Relaxed structures: amorphous Hf43La25Ta25Si7 oxide

A learned potential made each cell by melting and quenching, and DFT then relaxed it at 0 K.

A cell of the glass, with its volume free (Hf14La8O64Si2Ta8), relaxed in r2SCAN+rVV10:
96
Lattice="10.958 0 0 0 10.958 0 0 0 10.958" pbc="T T T"
Hf 3.493 0.295 0.187
O 0.096 3.706 0.233
O 3.301 6.075 0.34
O 0.462 6.494 0.377
O 6.061 8.49 0.538
O 1.99 9.816 0.473
O 9.121 8.384 0.631
O 8.73 5.622 0.756
O 1.976 1.517 0.98
O 7.685 2.519 1.112
O 4.954 3.898 1.145
O 5.077 1.179 1.231
Hf 7.095 4.468 1.527
La 9.833 10.704 1.537
Ta 10.054 6.829 1.734
La 1.932 4.851 1.76
Si 4.948 2.561 2.035
O 3.597 8.174 1.983
O 0.335 8.321 2.176
Ta 2.029 9.206 2.268
O 7.592 10.735 2.376
O 6.187 6.072 2.463
O 3.367 10.762 2.451
O 10.864 5.544 2.818
La 5.619 9.666 2.752
O 0.858 10.817 2.932
Ta 2.085 1.384 3.026
O 9.496 1.716 2.966
O 3.669 2.598 3.024
O 6.135 3.039 3.07
O 1.134 2.959 3.175
Hf 7.582 1.548 3.283
O 8.201 4.711 3.374
O 8.901 7.348 3.351
O 3.118 5.681 3.817
O 9.744 9.941 3.944
Ta 7.205 6.256 3.983
O 6.738 8.182 4.218
La 10.139 3.546 4.314
O 5.964 0.557 4.35
O 1.954 8.877 4.357
O 2.163 0.886 4.844
Ta 8.632 8.751 4.885
La 4.338 3.832 5.071
Hf 2.805 7.143 5.111
Hf 0.473 10.353 5.076
O 7.931 2.132 5.304
O 6.079 5.436 5.261
O 10.713 1.223 5.66
O 7.661 9.943 5.927
O 8.327 7.112 6.042
O 1.361 3.902 6.06
Hf 6.656 0.657 6.211
O 1.213 6.589 6.206
O 10.194 8.964 6.169
O 4.12 8.108 6.295
O 9.525 3.901 6.518
O 3.452 5.499 6.478
Hf 1.394 1.919 6.63
O 3.386 2.254 6.69
O 6.018 2.633 6.829
Si 1.857 5.227 6.887
O 1.331 10.715 7.056
Ta 8.034 3.157 7.223
La 5.787 6.584 7.345
O 5.112 0.254 7.45
O 7.33 4.836 7.846
Hf 9.393 7.724 7.756
O 8.078 1.259 7.887
La 3.249 9.683 7.887
Ta 4.574 2.069 8.215
O 0.7 2.258 8.454
O 4.491 3.956 8.463
O 1.704 5.266 8.48
O 8.503 9.345 8.496
La 10.217 10.92 8.459
O 0.087 8.495 8.696
O 10.063 6.083 8.778
O 7.705 7.14 9.104
O 8.689 3.252 9.217
O 3.151 1.158 9.312
O 2.675 7.958 9.371
O 5.005 6.62 9.5
Hf 0.989 6.868 9.464
Hf 8.397 5.264 9.638
O 5.829 1.912 9.681
O 4.36 9.824 10.101
Hf 7.677 1.77 10.208
Hf 4.452 4.746 10.278
Ta 1.084 2.48 10.358
Hf 7.682 8.836 10.373
O 10.748 0.927 10.523
O 6.607 4.751 10.534
O 2.727 3.566 10.602
O 8.131 10.84 10.564
Hf 4.155 7.869 10.836

A cell of the glass, with its volume free (Hf14La8O66Si3Ta8), relaxed in r2SCAN+rVV10:
99
Lattice="10.9559 0 0 0 10.9559 0 0 0 10.9559" pbc="T T T"
O 9.38 8.353 0.027
O 6.165 6.494 0.245
Hf 6.793 4.479 0.38
Si 0.458 10.784 0.52
Hf 5.594 1.203 0.614
O 8.913 3.692 0.729
Ta 8.462 9.957 0.875
O 9.976 0.384 1.038
O 4.285 8.245 0.954
O 1.686 0.708 1.102
O 6.887 8.797 1.106
O 0.758 9.228 1.109
O 0.397 6.326 1.284
Si 5.746 7.647 1.315
O 2.874 3.329 1.485
O 7.26 0.369 1.568
O 6.253 2.843 1.557
Hf 2.984 9.831 1.749
Hf 2.218 5.387 1.795
O 4.338 0.343 1.906
La 8.695 2.168 2.415
O 7.085 5.014 2.378
O 2.252 7.353 2.644
O 8.992 9.646 2.654
Hf 1.986 1.957 2.762
O 8.862 7.098 2.774
O 3.909 5.57 2.863
O 5.697 7.422 2.939
O 1.248 4.163 3.229
La 10.796 8.213 3.27
O 0.049 1.82 3.409
O 1.813 10.649 3.383
O 9.429 4.155 3.599
O 3.868 9.203 3.56
La 6.597 9.573 3.63
Ta 8.248 5.646 3.663
La 5.119 3.736 3.757
Ta 3.782 7.285 3.908
O 3.175 2.163 4.324
O 7.118 2.576 4.326
Ta 0.126 4.399 4.748
O 8.663 0.595 4.91
O 6.865 5.635 4.945
O 10.314 6.144 4.958
O 2.244 7.783 5.122
O 10.726 9.769 5.139
Hf 10.644 1.055 5.211
Hf 2.261 9.827 5.18
O 6.199 0.295 5.316
O 4.373 6.017 5.311
O 7.792 8.474 5.332
Si 7.343 1.446 5.454
O 5.24 8.392 5.514
O 10.509 2.973 5.834
O 1.57 4.879 5.931
O 3.833 10.737 5.878
O 1.488 0.802 6.051
O 4.643 3.334 6.103
Ta 6.191 6.815 6.416
Hf 9.014 9.568 6.399
Hf 3.453 1.664 6.52
Hf 3.388 4.987 6.822
Hf 5.542 9.964 6.921
O 7.582 2.055 6.954
La 0.661 7.132 7.139
O 1.505 9.309 7.128
O 7.788 6.21 7.194
O 9.967 0.403 7.251
O 7.519 10.481 7.495
O 5.186 5.743 7.694
O 4.975 0.987 7.762
O 9.684 8.378 7.77
O 6.223 8.179 7.881
O 2.613 6.366 7.958
Hf 0.827 10.881 8.023
O 3.287 3.5 8.215
La 6.045 3.522 8.181
O 4.04 9.475 8.201
O 2.464 1.001 8.335
Ta 8.277 1.027 8.682
O 9.596 2.362 9.008
La 7.966 7.222 9.176
Ta 3.916 0.041 9.395
O 7.843 4.79 9.624
O 10.272 6.084 9.604
La 3.784 7.506 9.573
O 1.388 7.91 9.61
O 6.999 1.924 9.74
O 0.356 10.681 9.887
Hf 9.934 4.013 10.047
O 8.478 10.619 9.962
O 5.59 10.656 10.207
Hf 2.986 3.587 10.283
O 0.921 3.667 10.338
O 5.133 4.072 10.302
O 3.941 1.738 10.443
O 2.968 9.91 10.589
Ta 0.081 7.425 10.772
O 2.908 5.56 10.895

A cell of the glass, with its volume free (Hf14La8O64Si2Ta8), relaxed in r2SCAN+rVV10:
96
Lattice="10.8545 0 0 0 10.8545 0 0 0 10.8545" pbc="T T T"
La 5.676 0.251 0.354
O 1.682 7.069 0.388
O 1.695 2.266 0.552
O 8.61 5.792 0.716
O 9.419 3.335 0.802
Hf 3.296 8.312 0.938
O 5.336 8.678 0.887
O 1.933 9.839 0.925
Ta 4.613 4.814 0.963
O 10.224 9.139 1.567
O 3.83 6.472 1.734
La 7.763 7.937 1.664
O 4.705 1.485 2.001
O 0.645 4.412 1.956
Ta 9.619 4.981 2.085
La 8.638 1.412 2.187
Hf 1.809 6.011 2.162
O 3.531 3.881 2.389
O 7.09 10.389 2.368
O 5.949 4.443 2.457
Ta 0.836 9.882 2.601
O 10.777 0.702 2.749
O 10.71 6.591 2.824
O 2.275 8.153 2.876
La 1.526 2.454 3.031
O 2.381 0.104 3.321
Ta 4.925 2.734 3.339
O 8.986 3.624 3.252
O 8.327 6.039 3.327
O 6.857 2.403 3.577
O 8.162 8.569 3.954
O 2.336 5.792 4.07
Hf 7.311 4.374 4.185
O 0.133 9.164 4.281
Hf 6.639 9.937 4.308
Hf 9.738 7.522 4.421
O 5.186 0.544 4.502
O 3.373 2.287 4.461
O 5.176 8.401 4.506
O 0.359 3.554 4.839
Hf 3.107 7.601 4.769
Ta 3.295 0.413 5.073
O 5.443 3.74 5.169
O 2.658 9.466 5.334
O 7.726 0.344 5.434
Hf 1.143 5.208 5.6
O 9.963 5.961 5.642
O 4.364 6.228 5.714
O 1.605 0.815 5.901
O 7.041 5.969 5.869
O 1.395 7.391 5.929
O 8.116 3.675 6.018
O 2.475 3.965 6.328
O 6.988 8.959 6.34
Hf 0.825 9.625 6.295
Ta 5.68 7.554 6.362
O 10.21 0.162 6.614
La 6.143 1.85 6.573
O 9.774 8.459 6.604
O 4.156 0.336 6.871
La 0.161 2.395 6.858
Hf 4.17 4.551 7.03
Si 7.514 4.849 6.982
O 4.203 8.441 7.054
Hf 8.473 10.206 7.069
O 0.607 5.233 7.629
Hf 10.042 6.622 7.581
O 6.32 4.173 7.846
O 7.677 1.003 8.101
O 4.179 2.82 8.1
O 8.512 5.444 8.142
O 1.667 9.768 8.136
O 6.072 6.942 8.16
O 3.288 5.687 8.339
Hf 3.697 9.937 8.392
O 1.406 2.526 8.904
O 9.478 2.505 8.967
O 0.262 7.388 9.04
O 5.669 9.679 9.116
O 9.12 10.273 9.068
Si 8.772 1.027 9.495
Hf 1.672 5.883 9.466
O 3.724 0.61 9.835
Hf 3.292 2.573 9.825
Ta 5.807 7.876 9.806
O 3.669 8.229 9.801
La 7.563 4.144 10.127
O 0.245 4.647 10.151
La 0.198 9.432 10.167
O 7.575 8.163 10.261
Ta 0.163 2.769 10.43
O 10.132 0.942 10.678
O 7.637 1.423 10.669
O 2.968 4.653 10.742
O 5.183 3.262 10.751
O 5.8 6.013 10.802

A cell of the glass, with its volume free (Hf14La9O68Si2Ta9), relaxed in r2SCAN+rVV10:
102
Lattice="11.1901 0 0 0 11.1901 0 0 0 11.1901" pbc="T T T"
Hf 7.25 7.313 0.24
O 6.41 0.615 0.257
O 8.004 2.863 0.336
O 0.648 4.723 0.262
O 3.467 4.422 0.669
O 4.729 7.786 0.663
O 10.254 0.584 0.936
Hf 2.544 8.547 0.948
La 8.318 10.659 0.958
La 10.447 6.726 1.054
O 8.726 8.355 1.089
Ta 6.319 2.364 1.23
O 4.444 1.934 1.412
O 2.012 2.433 1.504
Hf 4.723 5.849 1.544
Ta 1.7 4.397 1.798
O 6.112 4.125 1.933
O 2.58 6.249 1.965
O 6.662 6.652 2.032
O 10.934 3.315 2.151
O 0.785 8.25 2.195
O 2.573 10.352 2.235
O 7.15 1.361 2.627
La 0.327 10.986 2.818
O 9.098 5.595 2.946
O 0.507 5.55 2.956
O 3.41 8.13 2.982
Hf 3.289 1.909 3.147
O 8.946 10.797 3.386
O 2.676 3.869 3.521
O 4.93 5.636 3.54
Ta 10.101 4.1 3.606
Hf 7.083 5.342 3.555
Ta 1.678 7.144 3.648
O 4.489 0.291 3.836
O 8.254 3.413 3.893
Ta 8.437 1.295 4.035
Ta 3.576 9.801 4.035
O 1.8 1.043 4.189
O 10.225 1.861 4.2
O 4.552 2.732 4.573
O 1.898 8.882 4.674
O 7.487 6.901 4.811
O 2.556 6.062 4.994
O 0.144 7.072 4.97
O 5.001 8.996 4.983
Hf 4.106 4.66 5.06
O 10.989 4.217 5.238
O 10.981 10.177 5.225
O 6.292 4.798 5.464
La 9.306 8.378 5.524
O 7.607 0.915 5.68
O 3.234 10.363 6.005
La 4.97 1.093 6.099
La 0.601 1.921 6.069
Hf 0.877 5.674 6.396
Ta 1.192 9.635 6.43
O 1.903 3.853 6.646
Ta 6.751 6.314 6.591
O 4.785 6.715 6.747
O 8.661 6.689 7.023
O 6.626 8.321 6.962
Hf 4.529 8.831 6.986
O 4.396 3.976 7.062
O 8.593 10.064 7.225
O 3.022 1.678 7.324
O 0.144 8.363 7.362
O 0.906 11.176 7.423
Ta 8.318 0.758 7.569
O 9.869 1.658 7.6
Si 3.064 3.256 7.638
O 10.798 5.339 7.771
O 2.12 6.313 7.9
O 6.75 1.865 7.975
O 2.597 8.968 7.95
O 5.51 10.529 8.024
O 6.838 5.375 8.349
Hf 7.24 9.237 8.621
Hf 9.311 5.991 8.844
La 4.181 5.8 9.016
O 5.046 8.158 9.083
O 3.006 3.697 9.191
Hf 1.265 7.649 9.171
O 9.036 4.003 9.313
O 7.882 11.177 9.357
O 8.128 7.74 9.469
La 2.045 11.002 9.456
Hf 5.88 0.94 9.579
O 3.952 1.038 9.878
O 10.747 6.938 9.923
Hf 7.257 4.27 10.169
O 1.389 1.842 10.262
O 5.666 2.907 10.421
O 2.654 7.108 10.504
Si 4.904 8.802 10.578
O 1.15 9.172 10.705
O 6.475 9.275 10.738
Hf 3.184 2.577 10.933
O 5.856 5.708 10.861
O 3.716 9.813 10.862
La 10.52 2.702 10.968
O 8.482 5.752 11.035

A cell of the glass, with its volume free (Hf14La8O66Si3Ta8), relaxed in r2SCAN+rVV10:
99
Lattice="11.1201 0 0 0 11.1201 0 0 0 11.1201" pbc="T T T"
O 9.545 9.263 0.098
La 4.019 4.476 0.211
Hf 11.009 10.886 0.163
Si 7.507 5.584 0.54
O 4.445 10.145 0.704
O 5.541 2.883 0.759
Hf 10.526 7.496 0.824
O 0.741 9.097 0.799
O 7.951 4.082 1.077
La 2.9 8.201 1.218
O 9.597 0.478 1.349
O 1.25 0.611 1.374
O 0.777 6.215 1.371
La 0.593 3.812 1.627
O 4.084 6.267 1.58
O 7.187 1.218 1.764
O 6.969 6.424 1.854
O 2.848 3.444 2.146
Si 8.358 0.246 2.312
Hf 6.591 3.162 2.435
O 7.672 9.903 2.419
O 9.339 7.443 2.488
O 5.641 8.406 2.727
O 2.791 10.097 2.823
La 5.041 10.755 2.893
Ta 7.542 8.012 3.008
Ta 1.503 0.278 3.175
O 5.166 4.407 3.17
O 10.204 4.378 3.194
Hf 4.911 6.502 3.399
O 0.203 1.966 3.529
O 3.27 7.74 3.603
O 5.448 1.894 3.657
O 8.774 0.642 3.847
Ta 3.7 3.051 3.848
O 0.181 10.312 3.937
O 2.958 1.267 4.002
O 7.972 3.097 3.977
Ta 9.85 2.862 4.348
O 6.859 6.982 4.463
O 8.704 8.787 4.655
O 2.263 3.834 4.806
La 10.017 6.39 4.758
Hf 9.674 10.465 5.1
O 3.952 5.985 5.188
O 0.747 7.399 5.251
O 5.561 10.226 5.269
Hf 2.655 7.629 5.457
O 4.663 3.341 5.637
O 10.232 4.19 5.692
La 6.721 1.999 5.848
O 9.474 1.797 6.018
O 2.549 9.803 6.108
Hf 3.241 4.461 6.462
O 4.316 8.195 6.749
La 7.254 8.374 6.667
Ta 4.43 10.258 6.737
O 11.06 10.617 6.688
O 7.45 4.021 6.77
O 8.437 10.609 6.753
O 4.778 1.033 6.949
O 8.92 6.71 6.925
O 2.419 6.26 7.251
Hf 9.438 3.686 7.483
Ta 1.425 10.062 7.805
O 2.577 3.046 7.902
Hf 9.658 0.602 7.968
O 4.544 5.063 7.952
O 10.964 2.324 8.073
O 5.692 9.825 8.115
O 10.81 5.206 8.167
O 8.356 2.083 8.323
O 6.314 6.841 8.273
O 1.496 8.339 8.332
Hf 6.5 4.801 8.381
Hf 4.275 7.033 8.401
O 3.052 10.93 8.379
Hf 4.105 1.788 8.712
O 8.604 8.514 8.839
Hf 9.29 6.534 8.9
O 5.638 3.046 8.991
Hf 1.283 6.207 8.978
O 8.463 4.666 9.067
O 0.291 10.893 9.206
Ta 1.153 2.709 9.473
O 8.709 11.072 9.696
O 4.123 8.487 9.831
O 5.402 0.678 9.862
O 3.037 6.272 9.906
O 10.934 7.173 9.912
Si 8.442 9.509 10.089
O 2.738 1.974 10.22
O 1.269 4.406 10.231
Ta 5.269 9.93 10.177
La 7.323 2.113 10.492
O 6.32 5.322 10.551
O 6.958 9.342 10.734
O 11.098 2.02 10.768
O 8.761 6.452 11.034

A cell of the glass, with its volume free (Hf15La8O66Si2Ta8), relaxed in r2SCAN+rVV10:
99
Lattice="10.9984 0 0 0 10.9984 0 0 0 10.9984" pbc="T T T"
La 0.403 10.936 0.145
O 9.885 1.628 0.252
O 7.074 3.175 0.305
O 5.134 9.991 0.619
O 5.164 1.834 0.832
O 10.871 4.257 1.019
Hf 9.864 7.636 0.994
O 7.7 8.473 1.014
O 2.768 10.71 0.991
O 1.364 2.103 1.246
O 3.549 7.959 1.446
La 7.221 5.34 1.492
Ta 7.04 1.568 1.626
Hf 3.259 1.734 1.633
O 2.311 4.857 1.585
O 4.935 5.844 1.684
O 0.623 7.125 1.67
Hf 10.479 2.366 2.037
Ta 3.809 9.568 2.315
O 8.433 2.733 2.434
O 9.39 6.088 2.488
O 7.774 10.936 2.456
O 10.676 0.428 2.62
O 9.53 8.808 2.609
Hf 0.505 5.396 2.691
Ta 7.391 9.129 2.813
O 3.744 3.06 3.014
O 3.769 0.521 3.226
Hf 3.926 5.025 3.213
O 5.529 9.339 3.238
O 6.161 1.809 3.321
O 7.167 7.136 3.433
O 0.003 3.498 3.649
O 6.085 4.594 3.729
O 2.956 9.029 3.896
O 2.124 5.514 3.976
Hf 10.005 10.317 4.154
Hf 9.284 7.128 4.26
O 8.201 9.157 4.558
Hf 4.521 1.904 4.682
O 10.865 5.965 4.683
La 7.883 3.048 4.836
O 10.679 8.535 4.827
Ta 6.415 6.117 5.043
O 4.417 6.22 4.955
O 8.681 0.721 5.053
O 8.288 5.568 5.223
La 1.658 7.577 5.238
O 0.488 0.133 5.338
O 3.461 3.519 5.472
La 1.002 3.965 5.696
La 4.737 9.242 5.689
O 6.07 2.278 5.955
O 6.46 7.612 6.215
O 4.217 0.587 6.256
O 6.599 10.456 6.321
Si 8.132 10.908 6.382
O 6.139 4.982 6.624
O 10.148 2.428 6.746
O 9.49 10.064 6.739
Hf 4.112 4.945 6.877
O 2.131 5.664 6.945
O 3.129 8.334 6.92
Ta 0.036 0.834 6.992
O 1.7 1.787 7.214
O 7.903 0.945 7.636
Hf 5.768 0.997 7.585
O 0.713 8.18 7.86
O 3.857 3.466 8.242
O 4.383 6.383 8.273
O 9.415 6.914 8.304
La 6.846 6.635 8.406
Hf 2.382 7.207 8.406
Hf 9.964 8.91 8.477
O 10.6 0.101 8.732
O 6.419 2.643 8.775
Ta 2.6 2.131 8.897
O 8.772 4.509 8.891
O 7.974 8.952 8.915
O 5.496 10.164 8.873
O 4.401 1.306 9.303
La 8.763 2.277 9.387
Si 9.654 5.742 9.416
O 2.162 0.35 9.527
O 1.04 3.026 9.538
O 0.225 5.565 9.767
O 3.182 8.417 9.859
O 2.623 5.776 10.104
Hf 3.858 10.276 10.069
Ta 5.329 3.093 10.226
O 5.441 4.955 10.326
O 5.9 7.643 10.316
Hf 6.838 9.564 10.403
O 10.385 8.889 10.492
O 3.248 3.062 10.744
O 8.855 6.27 10.784
Ta 1.483 4.407 10.887
Hf 4.25 6.738 10.936
O 7.369 0.481 10.951
